Relaxed structures: In0.6875Ga0.3125As/GaSb on In0.625Al0.375As(001)

Each layer is strained to the substrate's lattice, and an alloy is one quasirandom cell.

Bulk GaSb, strained in its (001) plane (GaSb), relaxed in r2SCAN+rVV10:
{"group": "I-4m2", "cell": {"a": 4.192, "c": 6.266}, "sites": [["Ga", "2d", 0, 0.5, 0.75], ["Sb", "2b", 0, 0, 0.5]]}

A superlattice of the two layers (24 As, 30 Ga, 18 In and 24 Sb atoms), relaxed in r2SCAN:
96
Lattice="8.3835 0 0 0 8.3835 0 0 0 36.7386" pbc="T T T"
Ga 4.19 0.009 0.694
In 0.005 4.188 0.689
In 4.187 4.189 0.687
In 0.006 0.008 0.752
As 2.222 0.007 2.187
As 6.165 0.018 2.17
As 2.098 4.19 2.233
As 6.286 4.177 2.215
In 6.246 6.289 3.725
In 2.142 2.098 3.785
In 6.243 2.098 3.783
In 2.144 6.29 3.771
As 8.365 6.302 5.235
As -0.001 2.087 5.283
As 4.193 2.204 5.412
As 4.219 6.189 5.364
Ga 4.214 4.22 6.837
In 8.36 4.216 6.816
In 4.214 8.368 6.816
In 8.355 8.364 6.816
As 6.183 4.193 8.337
As 2.199 4.29 8.25
As 2.095 8.287 8.313
As 6.282 0.002 8.4
In 2.13 2.105 9.716
Ga 6.244 2.098 9.722
Ga 2.135 6.285 9.704
Ga 6.253 6.286 9.713
As 0.003 6.261 10.993
As 8.28 2.119 11.082
As 4.194 6.368 11.119
As 4.287 2.007 11.208
In 4.214 4.211 12.632
In 8.36 4.216 12.62
Ga 4.218 8.356 12.603
In 8.367 8.357 12.569
As 2.19 8.377 14.015
As 2.091 4.189 14.142
As 6.2 8.352 14.064
As 6.291 4.208 14.194
In 2.116 2.057 15.642
In 2.116 6.317 15.647
In 6.27 2.055 15.657
In 6.27 6.316 15.706
As 0.006 2.065 17.206
As 4.188 2.081 17.246
As 0.016 6.309 17.226
As 4.176 6.294 17.265
Ga 0.008 4.182 18.539
Ga 0.006 0 18.584
Ga 4.184 0 18.6
Ga 4.186 4.183 18.58
Sb 2.087 4.185 20.132
Sb 6.298 4.188 20.119
Sb 6.291 8.382 20.142
Sb 2.091 0.001 20.154
Ga 2.093 2.098 21.7
Ga 6.291 2.098 21.69
Ga 2.092 6.281 21.693
Ga 6.291 6.281 21.687
Sb 4.193 6.284 23.247
Sb 4.194 2.097 23.251
Sb 8.381 2.096 23.256
Sb 8.382 6.285 23.253
Ga 4.193 4.192 24.809
Ga 8.382 4.192 24.81
Ga 4.193 8.382 24.809
Ga 8.382 8.382 24.81
Sb 2.094 0 26.37
Sb 6.289 0 26.373
Sb 2.095 4.192 26.364
Sb 6.288 4.192 26.367
Ga 2.092 2.1 27.927
Ga 6.291 2.1 27.928
Ga 2.093 6.284 27.926
Ga 6.291 6.284 27.928
Sb 0 2.11 29.495
Sb 4.192 2.102 29.479
Sb 0 6.276 29.493
Sb 4.192 6.285 29.477
Ga -0.001 0.001 31.031
Ga 4.192 0.001 31.025
Ga 4.193 4.195 31.043
Ga 0 4.195 31.084
Sb 2.099 0 32.577
Sb 6.284 0.001 32.58
Sb 2.118 4.197 32.627
Sb 6.267 4.196 32.63
Ga 2.117 2.075 34.158
Ga 6.268 2.075 34.164
Ga 2.117 6.314 34.168
Ga 6.268 6.314 34.17
Sb 4.189 2.01 35.745
Sb 0.004 2.078 35.668
Sb 0.002 6.309 35.679
Sb 4.191 6.378 35.757
